Relaxed surfaces of N31Ti24 (C2/m)

Miller indices refer to the conventional cell with roughly a = 9.4 Å, b = 4.1 Å, c = 29.2 Å, beta = 95.5°. A slab's termination, or an adsorbate's site, needn't be the most stable one. Unless it was free, the lattice is the bulk crystal's, which may come from another functional.

A (101) slab (93 N and 72 Ti atoms), relaxed in r2SCAN:
165
Lattice="4.0967 0 0 0 31.8956 0 0 0 27.7931" pbc="T T F"
N 0 23.745 7.565
N 2.048 25.741 7.566
Ti 0 25.594 7.67
Ti 0 21.412 7.908
N 2.048 21.755 7.901
Ti 0 17.013 8.004
N 0 19.571 8.003
Ti 2.048 23.671 7.973
N 2.048 0.938 8.115
N 2.048 17.23 8.114
N 2.048 12.836 8.322
N 0 15.147 8.259
Ti 0 13.289 8.367
N 2.048 8.815 8.476
N 0 10.866 8.638
N 2.048 4.743 8.716
Ti 2.048 10.946 8.713
N 0 6.824 8.935
Ti 0 8.875 8.884
Ti 2.048 6.825 9.044
Ti 2.048 2.774 9.148
Ti 0 4.784 9.119
Ti 0 0.494 9.212
N 0 2.734 9.199
N 0 30.525 9.244
N 2.048 0.592 9.423
Ti 2.048 30.045 9.411
N 0 26.104 9.508
Ti 2.048 26.419 9.482
N 2.048 28.271 9.554
Ti 0 19.459 9.817
N 2.048 23.715 9.823
N 0 17.378 9.911
N 0 21.495 9.855
Ti 2.048 17.397 9.955
Ti 2.048 21.685 9.955
N 2.048 19.498 10.244
N 0 13.301 10.269
Ti 0 15.369 10.407
N 2.048 15.373 10.458
Ti 2.048 13.345 10.559
Ti 0 11.012 10.73
N 2.048 11.258 10.652
N 0 9.058 10.81
N 0 4.873 11.035
N 2.048 6.939 10.964
Ti 0 6.956 10.997
N 2.048 2.693 11.227
Ti 0 2.993 11.241
N 2.048 30.341 11.34
N 0 0.601 11.358
Ti 2.048 0.642 11.365
N 2.048 26.164 11.473
Ti 0 26.167 11.608
Ti 2.048 24.033 11.725
Ti 0 30.334 11.713
N 0 28.275 11.806
Ti 2.048 28.279 11.816
N 2.048 21.988 11.907
N 0 24.071 12.001
Ti 2.048 19.465 12.216
Ti 0 21.948 12.234
N 0 19.914 12.33
N 0 15.526 12.443
Ti 2.048 15.547 12.441
N 2.048 17.625 12.408
N 2.048 13.385 12.514
Ti 2.048 11.484 12.712
N 0 11.183 12.76
Ti 0 9.145 12.947
N 0 7.09 12.996
Ti 2.048 7.087 13.009
N 2.048 9.139 13.068
N 0 2.957 13.201
Ti 0 5.063 13.349
Ti 2.048 3.002 13.38
N 2.048 5.05 13.35
Ti 0 0.733 13.531
N 2.048 0.95 13.452
N 0 30.617 13.604
N 2.048 28.34 13.72
Ti 0 28.158 13.821
N 0 26.282 13.897
Ti 0 24.406 13.972
N 2.048 24.225 14.073
N 0 21.947 14.189
N 2.048 19.719 14.341
Ti 0 19.936 14.262
Ti 0 15.606 14.444
N 2.048 15.618 14.443
Ti 2.048 17.666 14.413
N 0 17.711 14.592
N 2.048 11.53 14.726
Ti 0 11.524 14.846
N 0 13.579 14.797
Ti 2.048 13.581 14.784
N 0 9.486 15.033
Ti 2.048 9.184 15.081
N 2.048 7.284 15.279
N 2.048 3.044 15.385
N 0 5.143 15.35
Ti 2.048 5.122 15.352
N 0 0.755 15.463
Ti 2.048 1.203 15.577
Ti 0 30.617 15.559
N 0 28.494 15.792
N 2.048 30.576 15.886
N 0 24.289 15.987
Ti 2.048 24.285 15.977
Ti 0 22.23 16.08
Ti 2.048 28.531 16.068
Ti 0 26.398 16.185
N 2.048 26.4 16.32
Ti 2.048 20.027 16.428
N 0 20.068 16.435
N 2.048 22.224 16.453
Ti 0 17.676 16.552
N 2.048 17.975 16.566
Ti 0 13.713 16.796
N 2.048 13.73 16.829
N 0 15.796 16.758
N 0 11.611 16.983
N 2.048 9.411 17.141
Ti 0 9.657 17.063
Ti 2.048 7.324 17.234
N 2.048 5.296 17.335
Ti 0 5.299 17.386
N 2.048 1.17 17.549
N 0 7.368 17.524
Ti 2.048 3.271 17.838
Ti 2.048 30.879 17.838
N 0 3.29 17.882
N 0 31.07 17.938
Ti 0 1.209 17.976
N 2.048 28.849 17.97
N 2.048 24.293 18.239
Ti 2.048 26.146 18.311
N 0 26.46 18.285
N 2.048 20.076 18.37
Ti 2.048 22.519 18.383
N 0 22.039 18.549
N 0 17.935 18.594
Ti 2.048 17.895 18.645
Ti 0 20.174 18.581
Ti 2.048 13.844 18.749
Ti 0 15.884 18.674
Ti 0 11.793 18.909
N 0 13.845 18.858
Ti 2.048 9.722 19.08
N 2.048 15.925 19.077
N 0 9.803 19.155
N 2.048 11.854 19.317
Ti 0 7.38 19.426
N 0 5.522 19.534
N 2.048 7.832 19.471
N 2.048 3.439 19.679
N 2.048 19.731 19.678
N 0 1.098 19.79
Ti 0 3.656 19.789
Ti 2.048 28.893 19.82
N 2.048 30.81 19.892
Ti 0 31.152 19.885
Ti 0 26.971 20.123
N 2.048 26.823 20.227
N 0 28.819 20.228

A (101) slab (155 N and 120 Ti atoms), relaxed in r2SCAN:
275
Lattice="4.0967 0 0 0 31.8956 0 0 0 36.6127" pbc="T T F"
N 2.048 25.644 7.431
N 0 23.632 7.451
Ti 0 25.494 7.534
N 2.048 21.629 7.822
Ti 2.048 23.557 7.836
Ti 0 21.24 7.861
N 2.048 0.938 8.089
Ti 0 17.264 8.065
N 0 19.385 8.054
N 2.048 17.28 8.187
N 2.048 12.838 8.282
Ti 0 13.316 8.374
N 0 15.179 8.354
N 2.048 8.822 8.492
N 2.048 4.737 8.717
N 0 10.871 8.677
Ti 2.048 10.974 8.724
N 0 6.823 8.938
Ti 0 8.883 8.903
Ti 2.048 6.823 9.042
Ti 2.048 2.761 9.137
Ti 0 4.772 9.122
Ti 0 0.494 9.184
N 0 2.721 9.188
N 0 30.515 9.19
N 0 26.07 9.328
Ti 2.048 26.372 9.338
N 2.048 0.577 9.394
Ti 2.048 30.036 9.354
N 2.048 28.243 9.504
N 2.048 23.668 9.692
N 0 21.454 9.759
Ti 2.048 21.622 9.892
N 0 17.415 9.986
Ti 2.048 17.419 10.037
Ti 0 19.459 9.984
N 0 13.311 10.287
Ti 0 15.371 10.284
N 2.048 19.505 10.274
N 2.048 15.397 10.527
Ti 2.048 13.371 10.635
N 2.048 11.282 10.67
N 0 9.061 10.838
Ti 0 11.026 10.751
N 0 4.855 11.036
Ti 0 6.937 10.998
N 2.048 6.928 10.964
N 2.048 2.659 11.218
Ti 0 2.97 11.249
N 0 0.572 11.336
Ti 2.048 0.63 11.345
N 2.048 26.132 11.331
N 2.048 30.301 11.271
Ti 2.048 24.006 11.55
Ti 0 26.125 11.568
Ti 2.048 28.225 11.649
N 0 28.259 11.712
Ti 0 30.293 11.651
N 2.048 22.008 11.816
N 0 24.045 11.898
Ti 0 21.943 12.209
Ti 2.048 19.464 12.288
N 0 19.927 12.265
N 2.048 13.388 12.537
Ti 2.048 15.633 12.503
N 2.048 17.63 12.461
N 0 15.549 12.584
N 0 11.165 12.78
Ti 2.048 11.515 12.76
Ti 0 9.134 12.93
N 0 7.066 12.991
Ti 2.048 7.057 13.008
N 2.048 9.11 13.117
N 0 2.943 13.193
Ti 0 5.033 13.34
N 2.048 5.012 13.338
N 2.048 0.897 13.43
Ti 2.048 2.965 13.411
Ti 0 0.589 13.512
N 0 30.566 13.531
N 0 26.227 13.586
Ti 0 28.097 13.696
N 2.048 28.286 13.713
Ti 0 24.339 13.898
N 2.048 24.224 14.033
N 0 22.011 14.081
N 2.048 19.72 14.314
Ti 0 20.113 14.317
Ti 0 15.638 14.493
N 2.048 15.645 14.515
Ti 2.048 17.744 14.577
N 2.048 11.586 14.737
N 0 17.684 14.753
Ti 0 11.514 14.929
N 0 13.603 14.92
Ti 2.048 13.599 14.925
Ti 2.048 9.082 15.117
N 0 9.485 15.073
N 0 5.107 15.34
Ti 2.048 5.141 15.342
N 2.048 7.216 15.266
N 2.048 2.971 15.387
N 0 0.675 15.483
Ti 2.048 1.099 15.526
N 0 28.43 15.692
Ti 2.048 28.425 15.684
Ti 0 30.53 15.687
N 0 24.335 15.931
Ti 2.048 24.305 15.904
N 2.048 30.466 15.855
N 2.048 26.405 16.21
N 0 20.258 16.288
Ti 0 26.392 16.27
Ti 0 22.258 16.354
N 2.048 22.252 16.399
Ti 2.048 20.173 16.607
Ti 0 17.666 16.738
N 2.048 18.101 16.683
Ti 0 13.656 16.929
N 2.048 13.697 16.915
N 0 15.827 16.93
N 0 11.584 16.969
Ti 0 9.714 17.124
N 2.048 9.309 17.157
N 2.048 5.2 17.337
Ti 2.048 7.277 17.309
Ti 0 5.191 17.352
N 2.048 1.114 17.474
N 0 7.221 17.51
Ti 0 1.069 17.734
N 0 3.138 17.679
Ti 2.048 3.142 17.652
N 0 30.905 17.799
Ti 2.048 30.485 17.871
N 2.048 28.661 18.103
Ti 2.048 26.262 18.211
N 0 26.454 18.186
N 2.048 24.411 18.306
N 0 22.368 18.426
Ti 2.048 22.56 18.402
N 2.048 20.161 18.51
Ti 2.048 18.337 18.742
N 0 17.917 18.813
N 0 13.788 18.934
Ti 0 15.857 18.879
Ti 2.048 13.784 18.96
N 0 9.706 19.102
N 2.048 15.812 19.138
Ti 2.048 9.65 19.303
Ti 0 11.735 19.26
N 2.048 11.727 19.276
Ti 0 7.212 19.489
N 2.048 7.618 19.456
N 0 5.343 19.644
N 0 1.099 19.683
N 2.048 3.229 19.697
Ti 0 3.27 19.684
N 2.048 30.721 19.93
Ti 0 31.156 19.875
Ti 2.048 28.649 20.006
N 2.048 26.57 20.213
Ti 0 22.43 20.343
Ti 0 26.564 20.258
N 0 28.564 20.324
N 2.048 22.417 20.403
N 0 24.487 20.682
Ti 2.048 24.516 20.709
N 2.048 18.356 20.758
Ti 0 18.292 20.926
N 0 20.392 20.92
Ti 2.048 20.397 20.928
Ti 2.048 15.828 21.087
N 0 16.251 21.13
N 2.048 13.955 21.226
N 2.048 9.71 21.347
N 0 11.819 21.273
Ti 2.048 11.785 21.271
N 0 7.442 21.54
Ti 2.048 7.844 21.496
N 0 3.323 21.692
Ti 2.048 3.328 21.687
Ti 0 5.412 21.683
N 2.048 5.34 21.876
N 0 31.138 21.86
Ti 2.048 31.078 22.035
Ti 0 1.289 22.12
N 2.048 1.281 22.098
Ti 0 28.709 22.296
N 2.048 29.102 22.299
N 0 26.81 22.532
N 2.048 24.598 22.58
Ti 0 24.483 22.715
N 2.048 20.536 22.9
Ti 0 20.725 22.916
N 0 22.595 23.027
Ti 0 16.337 23.101
N 0 18.256 23.082
Ti 2.048 13.961 23.202
N 2.048 16.029 23.183
Ti 0 11.894 23.272
N 2.048 11.914 23.274
N 0 13.983 23.42
N 2.048 7.816 23.496
N 0 9.861 23.622
Ti 2.048 9.87 23.604
Ti 0 7.792 23.683
N 0 5.761 23.833
Ti 2.048 5.412 23.852
N 0 1.377 24.029
Ti 2.048 1.294 24.11
N 2.048 3.538 24.076
N 2.048 31.192 24.152
N 0 28.895 24.347
Ti 2.048 29.358 24.324
Ti 0 26.879 24.404
N 0 24.777 24.715
N 2.048 26.813 24.797
N 0 20.563 24.901
Ti 0 18.529 24.962
Ti 2.048 20.597 24.964
Ti 0 22.697 25.044
Ti 2.048 24.816 25.062
Ti 2.048 16.297 25.268
N 0 16.354 25.277
N 2.048 18.521 25.341
N 2.048 22.69 25.281
Ti 0 13.957 25.364
N 2.048 14.267 25.395
Ti 0 9.99 25.615
N 2.048 9.998 25.649
N 0 12.071 25.577
N 0 7.866 25.775
N 2.048 5.644 25.942
Ti 0 5.9 25.861
Ti 2.048 3.556 25.977
N 2.048 1.53 26.086
Ti 0 1.555 26.329
N 0 3.615 26.325
N 2.048 29.317 26.338
Ti 0 29.363 26.629
N 0 31.407 26.626
Ti 2.048 31.403 26.575
Ti 2.048 27.2 26.72
N 2.048 25.154 26.921
N 0 27.368 26.854
N 2.048 20.579 27.108
N 2.048 16.349 27.219
Ti 2.048 18.786 27.259
Ti 2.048 22.45 27.275
N 0 22.752 27.285
N 0 14.205 27.425
Ti 0 16.432 27.429
N 0 18.307 27.423
Ti 0 12.154 27.491
Ti 2.048 14.166 27.476
Ti 2.048 10.103 27.571
Ti 0 8.044 27.709
N 0 10.104 27.675
Ti 2.048 5.952 27.888
N 0 6.056 27.936
N 2.048 12.189 27.895
N 2.048 8.104 28.121
Ti 0 3.61 28.238
N 0 1.748 28.259
N 2.048 4.088 28.331
N 2.048 31.542 28.426
N 2.048 15.988 28.524
Ti 0 31.558 28.547
N 0 29.437 28.559
Ti 2.048 25.265 28.776
N 2.048 27.193 28.791
Ti 0 27.582 28.752
Ti 0 23.328 29.079
N 2.048 23.178 29.182
N 0 25.19 29.162

A (11-1) slab (93 N and 72 Ti atoms), relaxed in r2SCAN:
165
Lattice="5.21 0 0 -0.9532 29.4798 0 0 0 26.5982" pbc="T T F"
N -0.445 24.912 7.418
N 2.137 16.342 7.795
N 3.705 10.364 7.858
Ti 0.283 26.587 8.045
Ti 1.079 23.999 8.138
N 1.163 1.707 8.166
N 4.693 7.623 8.153
Ti 2.863 17.996 8.418
N 1.034 28.366 8.41
Ti -0.037 9.533 8.453
Ti 3.643 15.404 8.525
N 1.897 25.661 8.47
N 2.675 22.915 8.676
Ti 2.602 0.898 8.812
Ti 1.074 6.873 8.835
N 3.617 19.84 8.784
N 4.473 17.092 8.856
N 0.032 14.362 9.038
N 1.928 8.434 9.081
N 0.952 11.264 9.138
Ti 3.661 24.626 9.063
Ti 2.596 27.595 9.274
N 2.628 5.7 9.416
Ti 2.727 10.347 9.376
Ti 1.012 16.036 9.448
Ti 4.201 21.66 9.376
N 3.574 29.286 9.399
N 3.564 2.611 9.481
N -0.845 26.566 9.6
Ti 0.152 1.782 9.692
Ti 3.635 7.413 9.717
Ti 1.546 12.998 9.68
Ti -0.04 18.963 9.672
N 0.042 23.467 9.699
N 0.864 20.753 9.904
Ti 4.113 4.4 10.022
N 1.733 17.996 9.981
N 3.341 12.215 10.142
N 2.622 14.881 10.077
Ti -0.102 28.469 10.149
N 4.302 9.394 10.285
N 0.722 3.578 10.428
N 0.01 6.249 10.448
Ti 1.637 22.435 10.434
N 1.703 0.774 10.622
Ti 2.551 19.76 10.626
Ti 4.171 13.711 10.738
N 1.968 27.329 10.939
Ti 1.54 5.08 11.032
Ti 0.217 10.938 10.983
N 3.378 21.603 11.042
N 2.923 24.493 11.112
Ti 2.862 2.285 11.347
N 4.456 18.748 11.303
N 0.721 12.918 11.376
N 0.343 15.903 11.483
N 1.779 10.071 11.616
Ti 3.704 26.286 11.618
N 3.301 4.258 11.717
N 2.945 7.304 11.829
Ti -0.677 23.582 11.808
N 4.421 1.446 11.983
Ti 1.117 17.671 12.009
Ti 3.403 9.214 12.135
Ti 1.954 14.995 12.124
N -0.612 28.099 12.12
N 0.166 25.237 12.201
Ti 4.604 6.469 12.435
N 1.035 22.583 12.395
Ti 0.806 0.595 12.54
N 1.997 19.482 12.532
N 2.781 16.65 12.562
N 3.635 13.958 12.726
Ti 1.151 27.365 12.71
N 4.534 10.858 12.828
Ti 1.857 24.415 12.874
N 0.217 8.029 12.955
N 1.02 5.339 13.057
Ti 3.721 18.684 13.127
Ti 2.666 21.379 13.07
N 1.937 2.243 13.191
Ti 4.51 15.772 13.204
N 1.841 28.975 13.299
Ti 0.125 12.697 13.394
N 2.698 26.226 13.407
Ti 1.969 7.091 13.528
Ti 0.914 9.786 13.471
N 3.614 23.131 13.541
N 4.418 20.441 13.644
Ti 2.777 4.055 13.724
N 0.101 17.612 13.77
Ti 3.484 1.105 13.888
N 1 14.512 13.872
N 1.854 11.82 14.037
N 2.638 8.988 14.066
Ti 3.828 27.875 14.058
N 3.6 5.887 14.203
Ti 0.031 22.001 14.163
N 4.469 3.232 14.397
N 0.037 0.37 14.478
Ti 2.681 13.475 14.474
Ti 1.231 19.256 14.463
Ti 3.518 10.799 14.589
N 0.214 27.024 14.615
Ti 0.102 4.887 14.79
N 1.69 21.165 14.769
N 1.334 24.212 14.881
Ti 0.931 2.184 14.98
N 2.855 18.399 14.982
N 4.291 12.566 15.115
N 3.913 15.552 15.222
N 0.179 9.722 15.295
Ti 1.773 26.184 15.251
N 1.712 3.976 15.486
N 1.256 6.866 15.556
Ti 4.418 17.532 15.615
Ti 3.094 23.39 15.567
N 2.666 1.141 15.659
Ti 0.464 14.759 15.86
Ti 2.083 8.71 15.972
N 2.931 27.696 15.977
Ti 2.998 6.035 16.165
N -0.585 22.221 16.151
N 3.912 24.891 16.17
N 0.332 19.076 16.313
Ti 4.736 0.001 16.45
N 2.013 13.589 16.522
N 1.294 16.254 16.456
N 2.902 10.473 16.618
Ti 0.522 24.07 16.576
N 3.77 7.716 16.694
N 4.593 5.003 16.899
Ti 4.675 9.507 16.926
Ti 3.088 15.472 16.918
Ti 1 21.056 16.882
Ti -0.727 26.688 16.906
N 0.27 1.903 16.999
Ti 3.623 12.434 17.15
N 1.071 25.859 17.117
Ti 0.434 6.81 17.222
Ti 1.908 18.122 17.222
N 2.006 22.77 17.182
N 0.107 28.664 17.199
Ti 2.039 0.874 17.324
Ti 0.974 3.844 17.535
N 3.683 17.206 17.46
N 2.707 20.036 17.517
N 4.603 14.107 17.56
N 0.162 11.378 17.742
N 1.018 8.629 17.814
Ti 3.561 21.596 17.763
Ti 2.032 27.572 17.786
N 1.96 5.555 17.922
N 2.738 2.809 18.128
Ti 0.992 13.065 18.073
Ti -0.538 18.936 18.145
N 3.601 0.104 18.188
Ti 1.772 10.474 18.18
N -0.058 20.847 18.445
N 3.472 26.763 18.432
Ti 3.556 4.471 18.461
Ti 4.352 1.882 18.553
N 0.93 18.106 18.741
N 2.497 12.127 18.804
N 5.08 3.557 19.18

A (112) slab (93 N and 72 Ti atoms), relaxed in r2SCAN:
165
Lattice="5.21 0 0 -0.5752 30.6137 0 0 0 25.4237" pbc="T T F"
N 1.406 20.73 7.422
N 2.456 29.73 7.483
N 3.703 7.744 7.747
N 4.679 16.618 7.857
N 0.461 25.632 7.93
N 2.05 4.168 8.029
Ti 3.002 5.99 8.037
N 2.983 12.983 8.212
Ti 3.949 14.922 8.201
N 3.949 22.075 8.246
N 0.316 0.459 8.311
Ti 1.231 2.244 8.28
Ti 2.847 20.19 8.288
Ti -0.244 23.895 8.264
Ti 3.889 29.188 8.375
N 1.21 9.309 8.547
Ti 2.181 11.138 8.541
N 4.575 5.381 8.739
Ti 0.108 7.521 8.692
N 2.17 18.181 8.661
N 3.167 27.186 8.738
Ti 1.107 16.457 8.799
N 0.295 14.246 8.909
Ti 0.368 21.194 8.871
Ti 2.085 25.384 8.87
Ti 1.421 30.232 8.904
N 2.792 1.666 8.95
N 1.33 23.323 8.96
Ti 3.54 3.494 9.182
N 3.728 10.489 9.271
N 4.756 19.366 9.267
N 0.554 28.371 9.312
Ti 2.806 8.549 9.371
Ti 4.488 12.464 9.379
Ti 3.856 17.684 9.408
Ti -0.36 26.653 9.439
N 1.827 6.661 9.452
N 2.743 15.526 9.575
Ti 0.987 4.762 9.7
N 3.771 24.519 9.672
N 0.145 2.865 9.805
Ti 1.926 13.677 9.873
Ti 2.966 22.642 9.856
N 1.077 11.747 10.005
N 2.026 20.71 10.011
Ti 4.749 0.874 10.13
N 3.03 29.718 10.106
Ti 0.238 9.892 10.313
Ti 1.19 18.862 10.324
Ti 2.157 27.849 10.327
N 4.627 8.015 10.37
N 0.425 16.953 10.486
N 1.418 25.963 10.538
N 2.849 4.031 10.757
N 3.839 12.95 10.961
N 4.785 21.888 10.976
N 1.112 0.252 11.056
N 1.997 8.938 11.275
N 3 17.887 11.366
N 4.013 26.873 11.442
Ti 1.17 7.095 11.513
N 0.402 5.202 11.627
Ti 2.12 16.065 11.581
Ti 3.224 25.005 11.654
Ti 4.765 3.308 11.832
N 1.387 14.119 11.776
Ti 1.15 21.333 11.776
N 2.306 23.111 11.778
N 3.858 1.406 11.93
Ti 2.144 30.297 11.882
Ti 0.468 12.254 11.999
N 4.857 10.342 12.154
N 0.66 19.343 12.198
N 2.835 6.51 12.33
Ti 3.646 8.205 12.269
Ti 4.623 17.145 12.316
Ti 0.472 26.226 12.324
N 1.621 28.3 12.271
N 3.811 15.457 12.434
Ti 2.119 4.572 12.474
N -0.338 24.451 12.52
N 1.183 2.665 12.712
Ti 3.094 13.628 12.745
Ti 3.907 22.317 12.679
Ti 0.248 0.758 12.95
N 2.13 11.494 12.903
N 3.191 20.487 12.99
Ti 1.319 9.719 13.1
Ti 2.378 18.8 13.108
N 4.167 29.434 13.094
N 0.171 7.645 13.153
N 1.132 16.601 13.226
Ti 3.356 27.74 13.154
N 2.145 25.602 13.27
Ti 1.323 23.69 13.425
N 3.719 3.924 13.494
Ti 4.858 5.648 13.542
Ti 2.812 2.023 13.591
N 4.695 12.833 13.646
Ti 0.641 14.611 13.648
N 0.404 21.825 13.648
N 1.965 0.129 13.797
Ti 3.777 10.939 13.77
Ti -0.329 19.88 13.843
Ti 0.621 28.85 13.911
N 2.988 9.072 13.982
N 4.001 18.057 14.058
N -0.205 27.006 14.148
N 1.255 5.079 14.367
N 2.217 14.056 14.448
N 3.163 22.995 14.463
N 4.727 1.3 14.667
N 0.373 9.982 14.886
N 1.367 18.992 14.938
Ti 4.845 8.096 15.097
Ti 0.601 17.082 15.1
Ti 1.553 26.053 15.111
N 2.374 27.929 15.053
Ti 2.828 4.457 15.293
N 3.971 6.227 15.318
N -0.235 15.235 15.413
N 0.715 24.197 15.419
N 2.222 2.465 15.619
Ti 4.036 13.302 15.568
Ti -0.134 22.268 15.551
Ti 1.38 0.569 15.724
N 3.23 11.426 15.752
N 4.259 20.418 15.849
Ti 2.152 9.292 15.985
Ti 3.146 18.26 16.016
Ti 2.513 23.48 16.045
N -0.036 29.283 15.972
N 1.237 7.573 16.112
Ti 4.196 27.395 16.053
Ti 4.036 1.837 16.242
N 2.245 16.578 16.156
N 3.273 25.455 16.153
N 4.785 3.664 16.473
Ti 0.37 5.712 16.52
N 0.461 12.622 16.464
N 1.496 21.699 16.515
Ti 4.917 10.561 16.554
Ti 1.424 14.75 16.553
Ti 0.684 19.488 16.625
N 3.834 8.758 16.685
Ti 1.683 28.423 16.731
N 2.427 30.564 16.685
N 4.832 17.763 16.763
Ti -0.39 24.806 16.883
N 0.582 26.636 16.877
Ti 3.113 6.756 17.049
Ti 1.135 3.086 17.144
N 2.051 4.872 17.113
Ti 4.154 15.754 17.136
Ti 2.036 12.05 17.159
N 3.053 13.869 17.178
Ti 3.053 21.022 17.223
N 4.019 22.962 17.212
N 0.316 1.163 17.395
Ti 3.999 29.954 17.387
N 1.33 10.313 17.494
N 2.323 19.326 17.567
N 3.298 28.2 17.676
N 4.546 6.215 17.941
N 0.385 15.215 18.002

A (112) slab (93 N and 72 Ti atoms), relaxed in r2SCAN:
165
Lattice="5.21 0 0 -0.5752 30.6137 0 0 0 25.8935" pbc="T T F"
N 3.148 3.852 7.422
N 4.1 12.894 7.516
N 2.148 8.784 7.971
N 3.096 17.791 8.063
N 4.008 26.659 8.204
Ti 4.581 3.337 8.305
N 0.443 5.226 8.272
Ti 1.459 7.039 8.302
N 1.417 14.232 8.349
Ti 2.421 16.008 8.349
Ti 0.323 12.337 8.392
N 2.366 23.05 8.525
Ti 3.3 24.917 8.514
N 3.896 1.26 8.659
N 4.851 10.334 8.765
Ti 2.091 4.327 8.873
Ti 3.773 8.518 8.911
N 0.609 19.37 8.861
Ti 1.584 21.191 8.864
N 3.039 6.474 8.975
Ti 3.05 13.329 8.961
Ti 4.699 17.493 9.008
N 1.532 28.261 9.014
Ti 2.538 30.088 8.985
N 4.009 15.492 9.053
N 1.289 2.525 9.242
N -0.323 24.33 9.243
Ti 0.393 26.416 9.169
N 2.23 11.525 9.343
Ti 1.329 9.802 9.467
Ti 2.198 18.567 9.644
N 3.138 20.552 9.573
Ti 0.247 0.938 9.742
N 0.26 7.66 9.723
Ti 3.879 22.514 9.713
N 4.062 29.413 9.716
N 1.253 16.696 9.785
Ti 3.09 27.471 9.832
Ti 4.69 5.767 9.894
N 2.142 25.601 9.921
N 3.719 3.869 10.017
Ti 0.462 14.76 10.002
N 4.698 12.872 10.11
Ti 1.322 23.696 10.24
Ti 2.879 1.991 10.319
N 0.466 21.8 10.336
Ti 3.861 10.988 10.367
N 1.984 0.068 10.456
N 3.099 9.119 10.567
Ti -0.369 19.934 10.563
N 4.017 18.064 10.671
Ti 0.494 28.878 10.715
N -0.264 26.96 10.835
N 1.256 5.031 10.995
N 2.215 14.044 11.079
N 3.174 23.003 11.276
N 4.777 1.334 11.367
N 0.474 10.033 11.467
N 1.398 18.986 11.582
Ti 4.939 8.144 11.698
N 2.321 27.864 11.735
Ti 2.812 4.467 11.8
N 3.983 6.284 11.811
Ti 0.647 17.109 11.82
Ti 3.804 13.47 11.876
N -0.27 15.238 11.898
Ti 1.459 26.057 11.974
N 0.732 24.138 12.132
N 2.285 2.448 12.205
N 3.297 11.458 12.29
Ti -0.138 22.25 12.346
Ti 1.354 0.635 12.428
Ti 2.166 9.395 12.361
Ti 3.106 18.402 12.506
N 4.191 20.34 12.459
N 1.358 7.65 12.554
N -0.043 29.327 12.573
N 2.284 16.553 12.68
Ti 3.948 27.163 12.728
Ti 0.321 5.394 12.75
Ti 1.341 14.463 12.817
N 3.155 25.46 12.819
N 4.783 3.732 12.947
Ti 4.035 2.069 13.143
N 0.626 12.617 13.075
Ti 2.439 23.614 13.076
Ti -0.167 10.914 13.165
N 1.496 21.524 13.213
N 3.823 8.75 13.32
N 2.422 30.427 13.34
N 4.799 17.737 13.434
Ti 0.674 19.675 13.387
Ti 3.002 6.829 13.466
Ti 3.918 15.827 13.547
Ti 1.614 28.681 13.533
N 0.483 26.619 13.604
N 2.071 5.016 13.688
N 3.049 13.939 13.761
Ti 2.321 12.019 13.919
N 4.051 22.839 13.995
Ti -0.023 24.607 14.017
N 0.372 1.179 14.082
Ti 1.543 2.996 14.093
Ti 3.134 20.968 14.073
N 1.459 10.213 14.159
Ti 4.052 29.933 14.195
N 2.382 19.091 14.312
N 3.306 28.044 14.426
N 4.788 6.13 14.526
N 0.607 15.074 14.618
N 1.565 24.033 14.814
N 3.1 2.432 14.899
N 4.044 11.117 15.058
Ti 3.287 9.199 15.179
N -0.237 20.013 15.223
Ti 4.149 18.143 15.331
N 0.681 28.958 15.326
N 2.372 7.395 15.438
Ti -0.081 27.088 15.527
Ti 1.476 5.472 15.575
N 3.314 16.277 15.557
Ti 2.458 14.381 15.654
N 4.292 25.204 15.783
N 0.637 3.594 15.876
Ti 3.319 23.317 15.891
Ti 4.875 1.696 15.999
N 1.638 12.476 15.972
Ti 0.69 10.606 16.062
N 2.527 21.381 16.108
Ti 4.108 6.525 16.152
N 4.928 8.664 16.178
Ti -0.099 15.563 16.181
Ti 1.582 19.509 16.249
N 3.52 30.416 16.171
N 0.642 17.525 16.32
Ti 2.451 28.274 16.427
N 1.55 26.552 16.551
N 3.066 4.938 16.652
Ti 3.388 11.66 16.725
N 4.104 13.747 16.65
N -0.229 22.585 16.84
N 1.316 0.989 16.918
Ti 1.243 7.989 16.908
N 2.248 9.816 16.88
Ti 4.291 20.583 16.886
Ti 0.73 24.748 16.933
Ti 2.264 3.137 17.021
Ti 2.196 16.886 17.029
N 3.171 18.706 17.033
Ti 0.007 29.558 16.983
N 4.139 27.743 17.128
N 0.459 6.203 17.234
Ti 0.48 13.159 17.379
N 1.414 15.027 17.369
Ti 1.359 22.068 17.545
N 2.364 23.845 17.545
Ti 3.457 25.74 17.501
Ti 2.896 0.424 17.591
N 3.913 2.237 17.622
Ti 4.984 4.127 17.588
N 4.982 11.418 17.69
N 0.684 20.286 17.83
N 1.632 29.293 17.923
N -0.32 25.183 18.377
N 1.208 3.611 18.472
